Relaxed structures from a DFT study of these cases:
- (ethylcyclopentadienyl)(pyrrolyl)ruthenium adsorbed on amorphous Ta2O5 with 4.7 OH per nm²
- the reaction Ru(EtCp)(NC4H4) → RuC11H13N(H)* (in which the surface's O-H bond parts, with what it took from the surface in brackets; Ru(EtCp)(NC4H4) = (ethylcyclopentadienyl)(pyrrolyl)ruthenium) on amorphous Ta2O5 with 4.7 OH per nm²
- the reaction O-H* + Ru(EtCp)(NC4H4) → O-Ru(EtCp)* + pyrrole (Ru(EtCp)(NC4H4) = (ethylcyclopentadienyl)(pyrrolyl)ruthenium) on amorphous Ta2O5 with 4.7 OH per nm²
- the reaction O-H* + Ru(EtCp)(NC4H4) → O-Ru(NC4H4)* + EtCpH (Ru(EtCp)(NC4H4) = (ethylcyclopentadienyl)(pyrrolyl)ruthenium) on amorphous Ta2O5 with 4.7 OH per nm²

They can include metastable forms and reference structures, such as a clean host or a free molecule. Learned potentials proposed many of the starting structures, and made any amorphous part.

A slab (C11H25NO66RuTa24), relaxed in r2SCAN+rVV10 with the first 49 atoms held:
128
Lattice="11.1278 0 0 -0.443 11.4116 0 0 0 35" pbc="T T F"
H 3.724 9.519 6
H 2.882 7.387 6.176
O 2.842 9.295 6.318
O 2.924 6.495 6.567
H 0.595 9.244 6.573
H 1.854 0.684 7.546
O 0.745 9.534 7.479
H 6.773 5.905 7.679
O 9.882 7.999 7.74
O 7.698 6.181 7.752
O 4.599 10.292 7.785
O 2.536 0.328 8.125
O 4.84 5.154 8.054
Ta 2.679 9.712 8.248
Ta 3.183 6.081 8.387
O 7.596 0.341 8.471
O 9.711 10.951 8.577
H 5.228 4.592 8.747
O 1.61 5.16 8.701
O 10.525 2.332 8.774
O 10.202 5.142 8.752
Ta 9.133 6.652 8.841
O 3.209 7.957 8.753
Ta 5.841 0.005 9.033
O 1.934 2.64 8.963
Ta 10.502 9.309 9.037
O 4.866 1.625 9.154
Ta 9.224 1.087 9.33
Ta 0.372 3.85 9.551
O 7.918 2.576 9.663
O 1.227 9.526 9.707
Ta 3.028 1.444 9.814
O 8.508 8.423 9.819
O 3.427 10.754 9.916
O -0.254 7.551 10.128
O 3.652 5.792 10.381
O 8.093 5.994 10.474
O 5.946 4.169 10.618
O 5.814 10.594 10.649
Ta 7.89 4.029 10.814
O 9.86 3.814 10.904
O 9.649 0.663 11.041
O 5.704 8.032 10.97
O 10.435 9.963 11.014
O 1.763 1.004 11.234
O 3.557 2.826 11.165
O 1.224 3.877 11.188
Ta 7.494 7.897 11.373
O 2.809 8.551 11.393
Ta 0.816 8.423 11.546
Ta 4.327 4.612 11.55
Ta 4.347 9.573 11.65
Ta -0.194 11.401 12.205
O 1.232 6.756 12.411
O -0.051 2.031 12.535
O 7.722 9.404 12.473
O 8.011 3.519 12.59
O 3.701 11.148 12.641
Ta 1.959 2.699 12.706
O 10.211 8.094 12.726
O 0.981 9.96 12.73
O 2.921 4.596 12.944
O 5.379 5.488 12.899
Ta 10.047 3.579 12.964
O 9.983 5.421 12.975
O 7.707 6.807 13.002
O 4.879 8.989 13.365
O 1.602 0.854 13.686
O 3.555 2.283 13.708
O 9.75 11.097 13.716
O 0.798 3.902 13.848
Ta 1.751 5.824 14.016
Ta 9.666 6.989 14.074
O 3.04 7.184 14.244
Ta 8.261 10.114 14.162
Ta 3.411 0.408 14.255
Ta 6.516 5.913 14.321
O 6.791 11.3 14.267
O 9.4 3.111 14.733
O 0.155 6.622 14.928
O 8.678 8.444 14.979
Ta 4.058 8.509 15.117
O 2.933 10.027 15.05
O 8.361 5.638 15.163
O 6.317 4.235 15.269
O 5.702 7.208 15.258
O 4.95 0.794 15.464
O 2.409 5.261 15.795
H 0.319 0.581 15.859
Ta 8.045 3.717 15.87
Ta 6.613 0.275 16.074
N 2.341 1.249 16.173
H 2.059 4.469 16.217
O 5.421 9.72 16.221
O 8.128 10.719 16.173
C 0.974 1.21 16.439
O 7.427 1.993 16.359
H 0.001 9.513 16.653
H 3.165 6.84 16.774
O 3.487 7.76 16.803
H 3.93 2.489 16.912
H 8.414 10.129 16.875
C 2.889 2.224 17
H 5.688 9.287 17.04
H 10.063 8.211 17.2
C 0.645 2.17 17.425
H 0.679 8.077 17.404
C -0.16 8.773 17.442
O 8.66 4.222 17.6
H 10.787 2.379 17.808
C 1.864 2.819 17.785
H 8.962 5.116 17.783
O 6.573 0.008 18.021
H 2.581 9.346 17.999
Ru 2.052 0.684 18.252
H 1.994 3.615 18.501
H 7.076 0.626 18.557
C 2.257 10.066 18.738
C -0.281 9.439 18.806
H 9.963 10.086 18.847
C 0.916 10.246 19.194
H 4.161 11.12 19.244
C 3.1 11.006 19.406
H 10.689 8.67 19.573
C 0.934 11.318 20.146
C 2.724 0.368 20.282
H 0.518 0.29 20.676
H 3.057 1.168 20.925

A slab (C11H25NO66RuTa24), relaxed in r2SCAN+rVV10 with the first 49 atoms held:
128
Lattice="11.1278 0 0 -0.443 11.4116 0 0 0 35" pbc="T T F"
H 3.724 9.519 6
H 2.882 7.387 6.176
O 2.842 9.295 6.318
O 2.924 6.495 6.567
H 0.595 9.244 6.573
H 1.854 0.684 7.546
O 0.745 9.534 7.479
H 6.773 5.905 7.679
O 9.882 7.999 7.74
O 7.698 6.181 7.752
O 4.599 10.292 7.785
O 2.536 0.328 8.125
O 4.84 5.154 8.054
Ta 2.679 9.712 8.248
Ta 3.183 6.081 8.387
O 7.596 0.341 8.471
O 9.711 10.951 8.577
H 5.228 4.592 8.747
O 1.61 5.16 8.701
O 10.525 2.332 8.774
O 10.202 5.142 8.752
Ta 9.133 6.652 8.841
O 3.209 7.957 8.753
Ta 5.841 0.005 9.033
O 1.934 2.64 8.963
Ta 10.502 9.309 9.037
O 4.866 1.625 9.154
Ta 9.224 1.087 9.33
Ta 0.372 3.85 9.551
O 7.918 2.576 9.663
O 1.227 9.526 9.707
Ta 3.028 1.444 9.814
O 8.508 8.423 9.819
O 3.427 10.754 9.916
O -0.254 7.551 10.128
O 3.652 5.792 10.381
O 8.093 5.994 10.474
O 5.946 4.169 10.618
O 5.814 10.594 10.649
Ta 7.89 4.029 10.814
O 9.86 3.814 10.904
O 9.649 0.663 11.041
O 5.704 8.032 10.97
O 10.435 9.963 11.014
O 1.763 1.004 11.234
O 3.557 2.826 11.165
O 1.224 3.877 11.188
Ta 7.494 7.897 11.373
O 2.809 8.551 11.393
Ta 4.328 4.612 11.55
Ta 0.816 8.424 11.545
Ta 4.349 9.564 11.65
Ta -0.197 11.402 12.206
O 1.226 6.755 12.406
O -0.051 2.034 12.536
O 7.723 9.406 12.474
O 8.014 3.525 12.594
O 3.698 11.14 12.645
Ta 1.959 2.698 12.704
O 10.202 8.098 12.721
O 0.975 9.958 12.735
O 2.927 4.587 12.947
O 5.38 5.49 12.899
Ta 10.05 3.588 12.968
O 9.984 5.428 12.992
O 7.706 6.814 13.007
O 4.863 8.961 13.35
O 1.601 0.849 13.682
O 3.559 2.272 13.704
O 9.739 11.111 13.715
O 0.804 3.903 13.844
Ta 1.76 5.828 14.01
Ta 9.67 7.008 14.084
Ta 3.408 0.404 14.249
O 3.081 7.145 14.216
Ta 8.248 10.128 14.159
Ta 6.515 5.916 14.32
O 6.783 11.299 14.267
O 9.424 3.132 14.751
O 0.17 6.66 14.918
O 8.681 8.464 14.995
Ta 4.057 8.5 15.126
O 2.949 10.023 15.075
O 8.366 5.651 15.163
O 6.323 4.246 15.276
O 5.716 7.208 15.279
O 4.945 0.778 15.463
H 0.285 0.776 15.72
O 2.365 5.262 15.81
Ta 8.064 3.76 15.875
Ta 6.615 0.316 16.088
O 5.49 9.659 16.142
N 2.333 1.276 16.161
O 8.093 10.738 16.192
O 7.424 2.021 16.314
H 1.935 4.537 16.275
C 0.956 1.321 16.365
H 6.165 9.046 16.459
H 3.08 6.808 16.724
H 0.93 8.863 16.661
O 3.428 7.721 16.765
H 8.46 10.231 16.921
C 2.91 2.141 17.085
H 3.972 2.317 17.075
H 10.485 9.283 17.321
C 0.652 2.232 17.407
H -0.228 6.826 17.511
O 8.632 4.215 17.631
C 0.354 8.915 17.588
H 10.794 2.488 17.762
C 1.897 2.756 17.866
O 6.411 0.104 18.003
H 3.162 9.637 18.038
Ru 1.885 0.572 18.164
C 0.245 7.52 18.207
H 8.349 3.758 18.427
H 1.24 7.138 18.442
H 5.533 10.752 18.388
C 1.005 9.882 18.524
H 2.051 3.484 18.647
C 2.415 10.106 18.661
H 10.79 7.544 19.13
C 0.359 10.689 19.515
H 10.419 10.758 19.671
C 2.634 11.038 19.717
H 4.032 0.014 20.04
C 1.358 11.41 20.243
H 1.623 0.698 21.046

A slab (C11H25NO66RuTa24), relaxed in r2SCAN+rVV10 with the first 49 atoms held:
128
Lattice="11.1278 0 0 -0.443 11.4116 0 0 0 35" pbc="T T F"
H 3.724 9.519 6
H 2.882 7.387 6.176
O 2.842 9.295 6.318
O 2.924 6.495 6.567
H 0.595 9.244 6.573
H 1.854 0.684 7.546
O 0.745 9.534 7.479
H 6.773 5.905 7.679
O 9.882 7.999 7.74
O 7.698 6.181 7.752
O 4.599 10.292 7.785
O 2.536 0.328 8.125
O 4.84 5.154 8.054
Ta 2.679 9.712 8.248
Ta 3.183 6.081 8.387
O 7.596 0.341 8.471
O 9.711 10.951 8.577
H 5.228 4.592 8.747
O 1.61 5.16 8.701
O 10.525 2.332 8.774
O 10.202 5.142 8.752
Ta 9.133 6.652 8.841
O 3.209 7.957 8.753
Ta 5.841 0.005 9.033
O 1.934 2.64 8.963
Ta 10.502 9.309 9.037
O 4.866 1.625 9.154
Ta 9.224 1.087 9.33
Ta 0.372 3.85 9.551
O 7.918 2.576 9.663
O 1.227 9.526 9.707
Ta 3.028 1.444 9.814
O 8.508 8.423 9.819
O 3.427 10.754 9.916
O -0.254 7.551 10.128
O 3.652 5.792 10.381
O 8.093 5.994 10.474
O 5.946 4.169 10.618
O 5.814 10.594 10.649
Ta 7.89 4.029 10.814
O 9.86 3.814 10.904
O 9.649 0.663 11.041
O 5.704 8.032 10.97
O 10.435 9.963 11.014
O 1.763 1.004 11.234
O 3.557 2.826 11.165
O 1.224 3.877 11.188
Ta 7.494 7.897 11.373
O 2.809 8.551 11.393
Ta 0.816 8.426 11.542
Ta 4.33 4.613 11.554
Ta 4.375 9.524 11.606
Ta -0.202 11.409 12.207
O 1.233 6.74 12.379
O 7.724 9.421 12.445
O 3.761 11.231 12.502
O -0.059 2.034 12.568
O 7.996 3.508 12.59
Ta 1.936 2.728 12.712
O 10.236 8.098 12.744
O 0.998 9.984 12.715
O 5.383 5.485 12.912
Ta 10.014 3.587 13.005
O 2.92 4.609 12.95
O 9.953 5.436 12.982
O 7.695 6.847 13.005
O 4.823 9.044 13.343
O 1.622 0.87 13.732
O 3.54 2.312 13.723
O 9.715 11.108 13.697
O 0.782 3.935 13.818
Ta 1.726 5.844 14.004
Ta 3.467 0.388 14.074
Ta 9.655 6.999 14.087
Ta 8.211 10.143 14.142
O 3.006 7.246 14.187
O 6.711 11.284 14.223
Ta 6.467 5.98 14.363
O 9.426 3.206 14.779
O 0.164 6.609 14.943
O 8.673 8.488 14.97
O 2.865 10.1 15.016
O 8.325 5.712 15.134
Ta 3.964 8.56 15.126
O 5.635 7.312 15.254
O 6.22 4.437 15.446
O 4.817 0.795 15.461
H 10.502 1.269 15.635
O 2.46 5.184 15.732
H 3.307 4.724 15.76
Ta 8.025 3.831 15.936
Ta 6.536 0.362 16.022
O 7.33 2.041 16.163
O 5.387 9.724 16.159
O 8.022 10.765 16.152
C 0.253 1.18 16.251
H 1.029 3.285 16.313
H 6.064 9.105 16.46
C 1.129 2.251 16.614
H -0.106 10.405 16.734
H 2.954 6.928 16.766
O 3.317 7.83 16.775
C 0.312 11.396 16.836
H 8.403 10.301 16.901
H 4.003 2.71 17.062
C 2.188 1.721 17.418
C 1.933 0.318 17.571
O 8.572 4.15 17.594
C 3.381 2.464 17.932
O 6.452 0.182 17.97
H 2.403 4.391 18.136
H 2.11 11.036 18.118
H 5.584 10.812 18.33
Ru 0.233 1.41 18.396
H 3.987 1.787 18.54
H 9.224 3.286 18.552
C 3.063 3.737 18.708
H 8.499 0.842 18.835
H 3.979 4.291 18.923
N 9.74 2.563 19.199
C 9.399 1.218 19.305
H 2.578 3.496 19.656
C 10.873 2.817 19.965
H 0.137 3.816 20.051
C 10.322 0.609 20.19
H 9.867 10.988 20.497
C 0.118 1.612 20.605
H 0.944 1.49 21.286

A slab (C11H25NO66RuTa24), relaxed in r2SCAN+rVV10 with the first 49 atoms held:
128
Lattice="11.1278 0 0 -0.443 11.4116 0 0 0 35" pbc="T T F"
H 3.724 9.519 6
H 2.882 7.387 6.176
O 2.842 9.295 6.318
O 2.924 6.495 6.567
H 0.595 9.244 6.573
H 1.854 0.684 7.546
O 0.745 9.534 7.479
H 6.773 5.905 7.679
O 9.882 7.999 7.74
O 7.698 6.181 7.752
O 4.599 10.292 7.785
O 2.536 0.328 8.125
O 4.84 5.154 8.054
Ta 2.679 9.712 8.248
Ta 3.183 6.081 8.387
O 7.596 0.341 8.471
O 9.711 10.951 8.577
H 5.228 4.592 8.747
O 1.61 5.16 8.701
O 10.525 2.332 8.774
O 10.202 5.142 8.752
Ta 9.133 6.652 8.841
O 3.209 7.957 8.753
Ta 5.841 0.005 9.033
O 1.934 2.64 8.963
Ta 10.502 9.309 9.037
O 4.866 1.625 9.154
Ta 9.224 1.087 9.33
Ta 0.372 3.85 9.551
O 7.918 2.576 9.663
O 1.227 9.526 9.707
Ta 3.028 1.444 9.814
O 8.508 8.423 9.819
O 3.427 10.754 9.916
O -0.254 7.551 10.128
O 3.652 5.792 10.381
O 8.093 5.994 10.474
O 5.946 4.169 10.618
O 5.814 10.594 10.649
Ta 7.89 4.029 10.814
O 9.86 3.814 10.904
O 9.649 0.663 11.041
O 5.704 8.032 10.97
O 10.435 9.963 11.014
O 1.763 1.004 11.234
O 3.557 2.826 11.165
O 1.224 3.877 11.188
Ta 7.494 7.897 11.373
O 2.809 8.551 11.393
Ta 4.327 4.611 11.549
Ta 0.818 8.427 11.543
Ta 4.35 9.565 11.652
Ta -0.191 11.402 12.204
O 1.221 6.755 12.399
O -0.049 2.032 12.54
O 7.723 9.413 12.461
O 8.014 3.518 12.592
O 3.703 11.147 12.648
Ta 1.959 2.702 12.707
O 10.201 8.101 12.724
O 0.981 9.96 12.732
O 2.924 4.593 12.944
O 5.375 5.489 12.901
Ta 10.048 3.584 12.968
O 9.97 5.425 12.984
O 7.696 6.812 13.006
O 4.859 8.965 13.353
O 1.611 0.855 13.689
O 3.563 2.287 13.712
O 9.757 11.102 13.717
O 0.801 3.909 13.844
Ta 1.757 5.836 14.006
Ta 9.662 7.002 14.076
Ta 8.257 10.128 14.147
O 3.061 7.172 14.218
Ta 3.423 0.417 14.253
Ta 6.505 5.914 14.324
O 6.803 11.315 14.261
O 9.42 3.132 14.751
O 0.158 6.643 14.911
O 8.65 8.453 14.976
Ta 4.046 8.512 15.133
O 2.951 10.04 15.08
O 8.357 5.649 15.166
O 6.318 4.238 15.272
O 5.688 7.192 15.287
O 4.962 0.779 15.475
H 0.319 0.663 15.846
O 2.387 5.283 15.798
Ta 8.06 3.76 15.875
Ta 6.638 0.31 16.081
O 5.522 9.651 16.109
N 2.351 1.292 16.177
H 1.971 4.537 16.241
O 8.129 10.738 16.173
O 7.428 2.022 16.331
C 0.98 1.29 16.422
H 6.207 9.026 16.38
H 0.057 9.676 16.554
H 3.079 6.841 16.748
O 3.412 7.759 16.786
H 3.958 2.506 16.92
H 8.505 10.222 16.891
C 2.909 2.272 16.992
H 10.291 8.219 17.028
H 0.911 8.29 17.216
C -0.007 8.875 17.295
C 0.659 2.282 17.381
O 8.619 4.215 17.636
H 10.8 2.522 17.743
C 1.887 2.909 17.747
O 6.49 0.039 17.998
H 2.723 9.53 18.125
Ru 2.009 0.789 18.266
H 5.74 10.609 18.342
H 8.373 3.703 18.41
H 2.025 3.715 18.45
C -0.199 9.434 18.697
H 9.99 9.996 18.771
C 2.297 10.23 18.832
C 0.908 10.321 19.168
H -0.294 8.601 19.405
H 4.505 0.037 19.499
C 3.007 11.233 19.563
C 0.769 11.398 20.102
C 2.504 0.545 20.351
H 0.281 0.319 20.538
H 2.723 1.378 21.002

A slab (C11H25NO66RuTa24), relaxed in r2SCAN+rVV10 with the first 49 atoms held:
128
Lattice="11.1278 0 0 -0.443 11.4116 0 0 0 35" pbc="T T F"
H 3.724 9.519 6
H 2.882 7.387 6.176
O 2.842 9.295 6.318
O 2.924 6.495 6.567
H 0.595 9.244 6.573
H 1.854 0.684 7.546
O 0.745 9.534 7.479
H 6.773 5.905 7.679
O 9.882 7.999 7.74
O 7.698 6.181 7.752
O 4.599 10.292 7.785
O 2.536 0.328 8.125
O 4.84 5.154 8.054
Ta 2.679 9.712 8.248
Ta 3.183 6.081 8.387
O 7.596 0.341 8.471
O 9.711 10.951 8.577
H 5.228 4.592 8.747
O 1.61 5.16 8.701
O 10.525 2.332 8.774
O 10.202 5.142 8.752
Ta 9.133 6.652 8.841
O 3.209 7.957 8.753
Ta 5.841 0.005 9.033
O 1.934 2.64 8.963
Ta 10.502 9.309 9.037
O 4.866 1.625 9.154
Ta 9.224 1.087 9.33
Ta 0.372 3.85 9.551
O 7.918 2.576 9.663
O 1.227 9.526 9.707
Ta 3.028 1.444 9.814
O 8.508 8.423 9.819
O 3.427 10.754 9.916
O -0.254 7.551 10.128
O 3.652 5.792 10.381
O 8.093 5.994 10.474
O 5.946 4.169 10.618
O 5.814 10.594 10.649
Ta 7.89 4.029 10.814
O 9.86 3.814 10.904
O 9.649 0.663 11.041
O 5.704 8.032 10.97
O 10.435 9.963 11.014
O 1.763 1.004 11.234
O 3.557 2.826 11.165
O 1.224 3.877 11.188
Ta 7.494 7.897 11.373
O 2.809 8.551 11.393
Ta 0.811 8.436 11.541
Ta 4.33 4.61 11.551
Ta 4.377 9.516 11.607
Ta 0.229 0.001 12.215
O 1.215 6.755 12.387
O 7.716 9.413 12.456
O 3.741 11.206 12.502
O -0.054 2.041 12.554
O 8.01 3.513 12.593
Ta 1.942 2.719 12.709
O 10.218 8.104 12.723
O 0.998 9.994 12.719
O 2.92 4.595 12.945
O 5.381 5.481 12.906
Ta 10.03 3.596 12.995
O 9.976 5.435 12.975
O 7.695 6.829 12.997
O 4.829 9.026 13.339
O 3.549 2.275 13.682
O 9.702 11.117 13.7
O 1.596 0.877 13.764
O 0.802 3.922 13.855
Ta 1.75 5.845 13.989
Ta 3.439 0.354 14.072
Ta 9.652 7.012 14.078
O 3.059 7.191 14.16
Ta 8.2 10.149 14.152
O 6.699 11.281 14.225
Ta 6.48 5.958 14.349
O 9.423 3.188 14.78
O 0.15 6.635 14.926
O 8.666 8.484 14.968
O 2.87 10.063 15.019
O 8.343 5.687 15.126
Ta 3.985 8.534 15.129
O 5.668 7.29 15.251
O 4.806 0.782 15.427
O 6.267 4.376 15.396
O 2.434 5.344 15.778
H 2.783 2.856 15.927
Ta 8.039 3.802 15.918
Ta 6.51 0.359 16.032
O 5.385 9.701 16.146
H 0.33 1.752 16.181
O 7.336 2.033 16.179
O 7.973 10.735 16.167
H 2.046 4.669 16.353
H 6.075 9.102 16.454
H 3.015 6.812 16.613
O 3.336 7.737 16.734
C 2.396 2.341 16.795
C 1.106 1.744 16.935
H 8.353 10.276 16.919
H 0.36 5.787 17.234
H 9.463 1.25 17.577
O 8.57 4.201 17.609
O 6.3 0.189 17.949
C 3.118 2.131 18.007
C 1.03 1.137 18.233
H 4.126 2.462 18.206
H 9.481 4.325 18.19
C 0.567 5.315 18.185
H 10.579 10.775 18.279
H 5.388 10.851 18.322
Ru 1.338 3.285 18.467
C 9.659 1.004 18.62
C 11.019 0.338 18.785
N 10.728 4.557 18.826
H 2.627 5.949 18.759
C 2.28 1.379 18.884
H 8.847 0.36 18.96
C 1.726 5.405 18.998
H 9.611 1.934 19.189
H 0.088 0.132 19.841
H 2.534 1.056 19.883
C 0.134 4.146 20.036
C 1.451 4.662 20.179
H 10.673 3.572 20.734
H 2.104 4.519 21.025

A slab (C11H25NO66RuTa24), relaxed in r2SCAN+rVV10 with the first 49 atoms held:
128
Lattice="11.1278 0 0 -0.443 11.4116 0 0 0 35" pbc="T T F"
H 3.724 9.519 6
H 2.882 7.387 6.176
O 2.842 9.295 6.318
O 2.924 6.495 6.567
H 0.595 9.244 6.573
H 1.854 0.684 7.546
O 0.745 9.534 7.479
H 6.773 5.905 7.679
O 9.882 7.999 7.74
O 7.698 6.181 7.752
O 4.599 10.292 7.785
O 2.536 0.328 8.125
O 4.84 5.154 8.054
Ta 2.679 9.712 8.248
Ta 3.183 6.081 8.387
O 7.596 0.341 8.471
O 9.711 10.951 8.577
H 5.228 4.592 8.747
O 1.61 5.16 8.701
O 10.525 2.332 8.774
O 10.202 5.142 8.752
Ta 9.133 6.652 8.841
O 3.209 7.957 8.753
Ta 5.841 0.005 9.033
O 1.934 2.64 8.963
Ta 10.502 9.309 9.037
O 4.866 1.625 9.154
Ta 9.224 1.087 9.33
Ta 0.372 3.85 9.551
O 7.918 2.576 9.663
O 1.227 9.526 9.707
Ta 3.028 1.444 9.814
O 8.508 8.423 9.819
O 3.427 10.754 9.916
O -0.254 7.551 10.128
O 3.652 5.792 10.381
O 8.093 5.994 10.474
O 5.946 4.169 10.618
O 5.814 10.594 10.649
Ta 7.89 4.029 10.814
O 9.86 3.814 10.904
O 9.649 0.663 11.041
O 5.704 8.032 10.97
O 10.435 9.963 11.014
O 1.763 1.004 11.234
O 3.557 2.826 11.165
O 1.224 3.877 11.188
Ta 7.494 7.897 11.373
O 2.809 8.551 11.393
Ta 0.811 8.425 11.545
Ta 4.329 4.616 11.552
Ta 4.378 9.511 11.61
Ta -0.214 11.403 12.219
O 1.219 6.754 12.398
O 7.709 9.407 12.461
O 3.766 11.2 12.514
O -0.039 2.03 12.562
O 8.009 3.509 12.587
Ta 1.956 2.714 12.711
O 10.209 8.099 12.717
O 0.988 9.982 12.728
O 2.924 4.588 12.95
O 5.364 5.545 12.878
Ta 10.043 3.593 12.977
O 9.962 5.432 12.998
O 7.7 6.823 12.994
O 4.822 8.997 13.344
O 3.569 2.272 13.679
O 9.685 11.12 13.69
O 1.62 0.867 13.778
O 0.796 3.92 13.84
Ta 1.747 5.833 14.012
Ta 3.469 0.363 14.083
Ta 9.656 7.021 14.085
O 3.069 7.151 14.201
Ta 8.187 10.151 14.166
O 6.648 11.241 14.235
Ta 6.476 5.981 14.321
O 9.405 3.184 14.752
O 0.158 6.669 14.916
O 8.643 8.479 14.953
O 2.878 10.049 15.002
Ta 3.994 8.524 15.136
O 8.322 5.688 15.151
O 6.257 4.32 15.253
O 5.671 7.282 15.272
O 4.792 0.77 15.489
Ta 7.996 3.793 15.845
O 2.354 5.268 15.806
H 0.483 11.318 15.828
Ta 6.515 0.333 16.06
O 7.337 2.043 16.142
H 0.669 2.248 16.101
O 5.358 9.703 16.198
O 7.956 10.744 16.16
H 1.938 4.551 16.293
H 0.617 8.709 16.484
H 6.029 9.123 16.581
H 2.992 6.831 16.729
O 3.33 7.749 16.745
C 0.038 10.862 16.698
H 8.48 10.454 16.92
C 0.088 9.475 17.032
C 0.48 2.488 17.149
H 9.588 1.729 17.164
H 0.166 3.535 17.195
O 8.461 4.239 17.617
C 10.844 0.135 17.698
C 10.518 1.592 17.729
H 1.404 2.37 17.72
H 3.742 0.775 17.921
O 6.412 0.246 17.969
C 10.457 9.28 18.228
H 3.614 9.473 18.295
H 8.512 3.627 18.356
H 5.486 11.045 18.53
Ru 0.975 10.632 18.64
C 9.943 10.555 18.638
C 3.347 0.162 18.717
H 10.301 8.339 18.732
H 10.31 1.879 18.766
C 3.099 10.174 18.933
H 9.333 10.752 19.508
N 2.578 0.723 19.722
C 2.399 9.868 20.135
H 2.322 8.905 20.613
C 1.822 11.093 20.576
H 1.24 11.273 21.466

A slab (C7H20O66RuTa24), relaxed in r2SCAN+rVV10 with the first 49 atoms held:
118
Lattice="11.1278 0 0 -0.443 11.4116 0 0 0 35" pbc="T T F"
H 3.724 9.519 6
H 2.882 7.387 6.176
O 2.842 9.295 6.318
O 2.924 6.495 6.567
H 0.595 9.244 6.573
H 1.854 0.684 7.546
O 0.745 9.534 7.479
H 6.773 5.905 7.679
O 9.882 7.999 7.74
O 7.698 6.181 7.752
O 4.599 10.292 7.785
O 2.536 0.328 8.125
O 4.84 5.154 8.054
Ta 2.679 9.712 8.248
Ta 3.183 6.081 8.387
O 7.596 0.341 8.471
O 9.711 10.951 8.577
H 5.228 4.592 8.747
O 1.61 5.16 8.701
O 10.525 2.332 8.774
O 10.202 5.142 8.752
Ta 9.133 6.652 8.841
O 3.209 7.957 8.753
Ta 5.841 0.005 9.033
O 1.934 2.64 8.963
Ta 10.502 9.309 9.037
O 4.866 1.625 9.154
Ta 9.224 1.087 9.33
Ta 0.372 3.85 9.551
O 7.918 2.576 9.663
O 1.227 9.526 9.707
Ta 3.028 1.444 9.814
O 8.508 8.423 9.819
O 3.427 10.754 9.916
O -0.254 7.551 10.128
O 3.652 5.792 10.381
O 8.093 5.994 10.474
O 5.946 4.169 10.618
O 5.814 10.594 10.649
Ta 7.89 4.029 10.814
O 9.86 3.814 10.904
O 9.649 0.663 11.041
O 5.704 8.032 10.97
O 10.435 9.963 11.014
O 1.763 1.004 11.234
O 3.557 2.826 11.165
O 1.224 3.877 11.188
Ta 7.494 7.897 11.373
O 2.809 8.551 11.393
Ta 4.33 4.614 11.555
Ta 0.793 8.422 11.558
Ta 4.365 9.522 11.584
Ta -0.219 11.405 12.224
O 1.246 6.776 12.431
O -0.042 2.028 12.544
O 7.679 9.395 12.487
O 3.749 11.169 12.523
O 8.006 3.53 12.593
Ta 1.948 2.713 12.713
O 10.199 8.081 12.705
O 0.989 9.984 12.729
O 5.384 5.518 12.881
Ta 10.049 3.589 12.978
O 2.93 4.591 12.964
O 10.001 5.427 12.964
O 7.702 6.806 12.978
O 4.839 9.015 13.347
O 3.557 2.254 13.664
O 9.674 11.104 13.69
O 1.598 0.868 13.773
O 0.801 3.91 13.851
Ta 1.767 5.838 14.036
Ta 3.443 0.351 14.088
Ta 9.659 6.984 14.082
Ta 8.185 10.13 14.182
Ta 6.523 5.926 14.322
O 3.095 7.133 14.283
O 6.681 11.268 14.281
O 9.42 3.116 14.728
O 0.159 6.665 14.918
O 8.681 8.453 14.955
O 8.342 5.624 15.104
Ta 4.153 8.511 15.108
O 2.862 10.039 15.051
O 6.256 4.262 15.237
O 5.74 7.275 15.257
O 4.765 0.813 15.456
Ta 7.962 3.623 15.819
H 10.855 1.185 15.906
O 2.277 5.278 15.868
H 0.003 10.992 15.931
Ta 6.398 0.127 16.096
O 7.36 1.921 16.14
O 7.903 10.56 16.211
H 1.731 4.634 16.328
O 5.162 9.776 16.285
C 0.206 0.448 16.55
H 2.115 1.481 16.457
H 2.806 7.025 16.797
O 3.398 7.797 16.81
H 8.079 9.851 16.837
C 1.455 1.015 17.2
H 10.61 0.139 17.306
Ru 3.08 9.88 17.315
O 8.492 4.148 17.562
H 1.177 1.835 17.876
C 2.231 0.018 18.001
O 6.524 0.291 18.029
H 0.378 9.683 18.229
H 4.167 1.08 18.331
H 7.25 0.785 18.414
H 8.37 3.64 18.366
C 3.547 0.218 18.514
C 1.332 10.135 18.452
C 2.376 9.562 19.258
C 3.475 10.471 19.288
H 2.364 8.574 19.696
H 4.431 10.312 19.761
